Relaxed surfaces of LaAl2 (Fd-3m)

Miller indices refer to the conventional cell with roughly a = 8.1 Å. A slab's termination, or an adsorbate's site, needn't be the most stable one. Unless it was free, the lattice is the bulk crystal's, which may come from another functional.

A (111) slab (24 Al and 12 La atoms), relaxed in r2SCAN:
36
Lattice="5.7514 0 0 0 9.9618 0 0 0 29.7281" pbc="T T F"
Al 4.314 2.465 7.995
La 1.438 3.947 8.305
La 4.314 9.301 8.413
Al 4.314 4.173 10.112
Al 0.004 1.668 10.175
Al 2.871 1.668 10.175
Al 0.033 6.653 10.176
Al 2.843 6.653 10.176
Al 1.438 9.096 10.19
La 1.438 4.149 11.866
La 4.314 9.129 11.861
Al 1.438 0.82 12.513
Al 4.314 5.821 12.487
La 4.314 2.477 13.192
La 1.438 7.482 13.172
Al 1.438 2.49 14.864
Al 2.877 4.984 14.862
Al 5.75 4.984 14.862
Al 4.314 7.471 14.864
Al 2.877 9.959 14.866
Al 5.75 9.959 14.866
La 4.314 2.504 16.536
La 1.438 7.461 16.556
Al 1.438 4.161 17.215
Al 4.314 9.122 17.241
La 1.438 0.831 17.862
La 4.314 5.814 17.867
Al 1.438 5.847 19.538
Al 4.314 0.808 19.617
Al 0.004 3.313 19.553
Al 2.871 3.313 19.553
Al 0.033 8.29 19.552
Al 2.843 8.29 19.552
La 4.314 5.641 21.315
La 1.438 1.034 21.424
Al 4.314 2.516 21.733

A (111) slab (12 Al and 6 La atoms), relaxed in r2SCAN with the first 6 atoms held:
18
Lattice="5.7514 0 0 -2.8757 4.9809 0 0 0 29.1411" pbc="T T F"
Al 4.314 0.83 12.516
La 1.438 2.49 13.103
Al 0 0 14.864
Al 2.876 0 14.864
Al -1.438 2.49 14.864
La 1.438 2.49 16.625
Al 1.438 2.49 7.992
La -1.438 4.151 8.207
Al -0.015 1.652 10.13
Al 2.891 1.652 10.13
Al 1.438 4.168 10.13
La -1.438 4.151 11.88
Al -1.438 4.151 17.232
La 4.314 0.83 17.919
Al 1.438 0.86 19.6
Al 0.026 3.306 19.6
Al 2.85 3.306 19.6
La 4.314 0.83 21.207

A (311) slab (40 Al and 20 La atoms), relaxed in r2SCAN:
60
Lattice="9.9618 0 0 3.3206 11.0131 0 0 0 27.9021" pbc="T T F"
Al 5.648 5.8 8.215
La 9.122 1.759 8.656
La 10.808 7.251 8.65
Al 8.185 5.032 9.049
Al 3.306 4.946 9.142
Al 4.178 7.81 9.137
Al 10.022 10.493 9.1
Al 2.378 2.227 9.275
La 5.669 2.716 9.276
La 7.38 8.358 9.273
Al 4.925 10.613 9.276
Al 12.435 9.786 10.222
Al 10.732 4.259 10.25
La 4.192 0.238 11.265
Al 7.487 0.761 11.435
Al 8.272 3.481 11.41
La 5.866 5.746 11.398
Al 9.154 6.292 11.382
Al 9.997 8.978 11.408
Al 3.306 3.491 11.547
Al 4.981 9.033 11.536
La 2.485 6.748 11.775
La 0.757 1.292 11.905
Al 5.812 2.721 12.706
Al 7.497 8.286 12.656
La 10.794 4.246 13.723
La 12.452 9.771 13.681
Al 3.335 1.97 13.949
Al 10 7.498 13.91
Al 8.263 2.014 13.993
Al 4.151 4.756 13.951
Al 4.966 7.541 13.953
Al 5.811 10.262 13.951
La 7.469 5.265 14.179
La 9.132 10.753 14.222
Al 0.804 1.225 15.246
Al 2.49 6.79 15.196
La 7.545 8.22 15.998
La 5.817 2.763 16.127
Al 3.32 0.478 16.366
Al 4.995 6.021 16.355
Al 8.266 0.534 16.494
Al 9.109 3.22 16.521
La 2.435 3.766 16.504
Al 9.991 6.031 16.492
Al 10.776 8.75 16.467
La 4.11 9.274 16.637
Al 7.532 5.252 17.652
Al 9.149 10.738 17.68
La 0.921 1.154 18.63
La 2.632 6.796 18.626
Al 5.924 7.284 18.627
Al 6.697 9.912 18.626
Al 4.123 1.702 18.765
Al 4.995 4.565 18.76
Al 11.561 10.032 18.803
Al 10.078 4.479 18.853
La 9.141 7.753 19.246
La 7.455 2.26 19.252
Al 2.654 3.711 19.687

A (331) slab (48 Al and 24 La atoms), relaxed in r2SCAN:
72
Lattice="11.5029 0 0 2.8757 12.5349 0 0 0 26.8361" pbc="T T F"
Al 4.315 3.302 8.031
La 4.309 8.396 8.14
La 10.067 8.357 8.148
Al 2.817 5.391 8.896
Al 5.811 5.393 8.893
Al 8.649 5.442 8.933
Al 11.479 5.44 8.931
Al 4.305 11.497 8.868
Al 10.072 11.504 8.869
La 1.467 2.415 9.316
La 7.162 2.417 9.307
La 4.314 0.286 9.64
La 10.063 0.174 9.728
Al 7.196 7.603 9.755
Al 12.936 7.6 9.761
Al 10.065 3.662 10.53
Al 2.878 9.897 10.632
Al 5.753 9.901 10.61
Al 8.629 9.909 10.614
Al 11.495 9.905 10.635
Al 4.312 3.711 10.685
La 4.314 7.016 11.401
La 10.065 7.033 11.453
Al 4.308 12.22 11.482
Al 10.069 12.216 11.483
La 1.419 4.957 11.926
La 7.206 4.956 11.923
Al 2.875 1.955 12.35
Al 5.75 1.953 12.353
Al 8.634 1.951 12.356
Al 11.496 1.953 12.354
Al 7.184 8.268 12.554
Al 12.947 8.264 12.564
La 7.19 11.567 13.068
La 12.939 11.557 13.121
Al 4.313 4.307 13.442
Al 10.065 4.27 13.394
La 4.316 9.554 13.715
La 10.064 9.545 13.768
Al 1.431 0.313 14.272
Al 7.195 0.308 14.282
Al 2.882 6.624 14.482
Al 5.745 6.626 14.48
Al 8.628 6.623 14.483
Al 11.504 6.622 14.486
La 1.457 3.619 14.91
La 7.172 3.621 14.913
La 4.314 1.543 15.383
La 10.064 1.56 15.435
Al 7.185 8.895 15.353
Al 12.947 8.891 15.354
Al 10.066 4.865 16.151
Al 2.874 11.215 16.204
Al 5.759 11.206 16.201
Al 8.625 11.202 16.222
Al 11.501 11.21 16.226
Al 4.313 4.915 16.306
Al 1.442 0.977 17.075
Al 7.183 0.973 17.081
La 4.316 8.402 17.108
La 10.065 8.291 17.196
La 7.216 6.16 17.529
La 12.912 6.162 17.52
Al 2.899 3.136 17.905
Al 5.729 3.134 17.904
Al 8.567 3.184 17.943
Al 11.562 3.185 17.94
Al 7.183 9.607 17.967
Al 12.949 9.615 17.968
La 4.311 0.219 18.688
La 10.069 0.181 18.696
Al 10.063 5.275 18.805

A (110) slab (20 Al and 10 La atoms), relaxed in r2SCAN:
30
Lattice="5.7514 0 0 0 8.1337 0 0 0 30.0186" pbc="T T F"
Al 4.314 2.106 8.098
La 1.438 1.081 9.098
La 4.314 7.104 9.27
Al 0.028 3.977 9.403
Al 2.847 3.977 9.403
Al 1.438 6.086 10.592
Al 4.314 2.026 10.79
Al 0.006 0.008 12.083
Al 2.869 0.008 12.083
La 4.314 5.146 12.139
La 1.438 3.023 12.248
Al 1.438 6.117 13.545
Al 4.314 2.014 13.567
La 1.438 1.002 15.009
Al 2.888 4.099 15.009
Al 5.739 4.099 15.009
La 4.314 7.125 15.009
Al 4.314 2.014 16.452
Al 1.438 6.117 16.474
La 1.438 3.023 17.771
Al 0.006 0.008 17.936
Al 2.869 0.008 17.936
La 4.314 5.146 17.879
Al 4.314 2.026 19.229
Al 1.438 6.086 19.426
Al 0.028 3.977 20.616
Al 2.847 3.977 20.616
La 4.314 7.104 20.748
La 1.438 1.081 20.92
Al 4.314 2.106 21.92

A (100) slab (32 Al and 16 La atoms), relaxed in r2SCAN:
48
Lattice="5.7514 0 0 0 11.5029 0 0 0 31.9075" pbc="T T F"
Al 1.467 7.189 8.133
Al 4.284 7.189 8.133
La 2.876 4.226 8.78
La 2.876 10.152 8.78
Al 0 0.049 9.885
Al 0 2.826 9.885
Al 0 5.649 9.857
Al 0 8.73 9.857
La 2.876 7.189 10.95
La 2.876 1.438 10.979
Al 1.451 4.279 11.851
Al 4.3 4.279 11.851
Al 1.451 10.099 11.851
Al 4.3 10.099 11.851
La 0 1.438 12.948
La 0 7.189 12.91
Al 2.876 2.887 13.935
Al 2.876 5.724 13.927
Al 2.876 8.655 13.927
Al 2.876 11.492 13.935
La 0 4.319 14.926
La 0 10.059 14.926
Al 1.434 7.189 15.931
Al 4.317 7.189 15.931
Al 1.442 1.438 15.976
Al 4.31 1.438 15.976
La 2.876 4.308 16.982
La 2.876 10.071 16.982
Al 0 2.904 17.981
Al 0 5.74 17.972
Al 0 8.638 17.972
Al 0 11.475 17.981
La 2.876 1.438 18.997
La 2.876 7.189 18.959
Al 1.424 4.348 20.057
Al 4.327 4.348 20.057
Al 1.424 10.031 20.057
Al 4.327 10.031 20.057
La 0 7.189 20.928
La 0 1.438 20.958
Al 2.876 5.801 22.022
Al 2.876 8.578 22.022
Al 2.876 2.979 22.051
Al 2.876 11.4 22.051
La 0 4.401 23.128
La 0 9.978 23.128
Al 1.409 1.438 23.775
Al 4.343 1.438 23.775

A (211) slab (56 Al and 28 La atoms), relaxed in r2SCAN:
84
Lattice="5.7514 0 0 0 28.1761 0 0 0 27.2621" pbc="T T F"
Al 0.092 2.156 7.992
Al 2.784 2.156 7.992
La 1.438 5.229 8.601
La 1.438 8.81 8.626
La 1.438 22.896 8.623
Al 4.314 7.031 8.725
Al 4.314 21.129 8.721
La 1.438 19.437 8.762
Al 1.438 28.048 8.823
Al 1.438 13.786 8.974
Al 2.885 11.678 9.622
Al 5.742 11.678 9.622
Al 0.047 25.804 9.64
Al 2.829 25.804 9.64
La 4.314 0.425 10.207
La 4.314 14.491 10.169
Al 1.438 16.381 10.164
La 4.314 18.207 10.19
La 4.314 4.074 10.265
Al 4.314 9.352 10.263
Al 4.314 23.465 10.256
Al 1.438 2.306 10.374
Al 0.02 7.04 11.089
Al 2.855 7.04 11.089
Al 0.01 21.133 11.1
Al 2.866 21.133 11.1
Al 1.438 4.699 11.911
Al 1.438 18.792 11.906
La 1.438 9.961 12.02
Al 4.314 11.721 12.02
La 1.438 24.032 12.035
Al 4.314 25.798 12.051
La 1.438 13.532 12.157
La 1.438 27.612 12.176
Al 2.9 16.48 12.643
Al 5.727 16.48 12.643
Al 2.896 2.375 12.747
Al 5.731 2.375 12.747
La 4.314 5.294 13.592
Al 1.438 7.044 13.631
Al 4.314 14.111 13.593
La 4.314 19.384 13.608
Al 1.438 21.132 13.631
La 4.314 8.794 13.67
La 4.314 22.881 13.654
Al 4.314 28.154 13.669
Al 2.896 11.713 14.515
Al 5.731 11.713 14.515
Al 2.9 25.785 14.619
Al 5.727 25.785 14.619
La 1.438 0.556 15.105
La 1.438 14.652 15.086
Al 4.314 2.367 15.242
La 1.438 4.127 15.242
Al 4.314 16.467 15.211
La 1.438 18.232 15.227
Al 1.438 9.389 15.351
Al 1.438 23.472 15.356
Al 0.02 7.048 16.173
Al 2.855 7.048 16.173
Al 0.01 21.131 16.162
Al 2.866 21.131 16.162
Al 1.438 11.782 16.888
Al 4.314 4.736 16.999
La 4.314 10.014 16.997
Al 4.314 18.8 17.006
La 4.314 13.663 17.055
La 4.314 24.057 17.072
Al 1.438 25.883 17.098
La 4.314 27.773 17.093
Al 2.885 2.41 17.64
Al 5.742 2.41 17.64
Al 0.047 16.461 17.622
Al 2.829 16.461 17.622
Al 1.438 0.302 18.288
Al 1.438 14.216 18.44
Al 4.314 7.057 18.537
Al 4.314 21.136 18.541
La 1.438 22.827 18.5
La 1.438 5.278 18.636
La 1.438 19.368 18.639
La 1.438 8.859 18.661
Al 0.092 11.932 19.27
Al 2.784 11.932 19.27

A (210) slab (24 Al and 12 La atoms), relaxed in r2SCAN with the first 14 atoms held:
36
Lattice="8.1337 0 0 -4.0669 9.0938 0 0 0 26.5526" pbc="T T F"
Al 2.033 3.638 11.458
Al 0 8.184 11.458
La 3.05 6.82 11.912
Al 6.1 0.909 12.367
Al 0 5.456 12.367
La 5.084 4.092 12.822
Al 0 2.728 13.276
Al -2.033 7.275 13.276
La 3.05 1.364 13.731
Al 0 0 14.186
Al 2.033 4.547 14.186
La 1.017 7.73 14.64
Al 6.1 1.819 15.095
Al 4.067 6.366 15.095
Al -2.099 5.669 8.014
La -0.999 8.737 8.328
Al 2.142 2.721 8.924
Al 4.109 7.274 8.945
La 0.996 5.822 9.111
Al 4.083 4.556 9.634
Al 1.998 8.948 9.642
La -1.064 3.058 9.778
Al 4.117 1.82 10.571
Al -1.972 6.391 10.609
La 1.035 0.494 11.06
La -1.11 5.007 15.36
Al 4.057 3.659 16.024
Al -2.094 8.212 16.071
La 1.122 2.348 16.509
Al 4.121 0.887 16.873
Al 1.982 5.494 16.887
La 2.913 8.692 17.359
Al 6.173 2.811 17.648
Al -0.121 7.324 17.697
La 5.016 5.822 18.225
Al -0.129 4.741 18.379
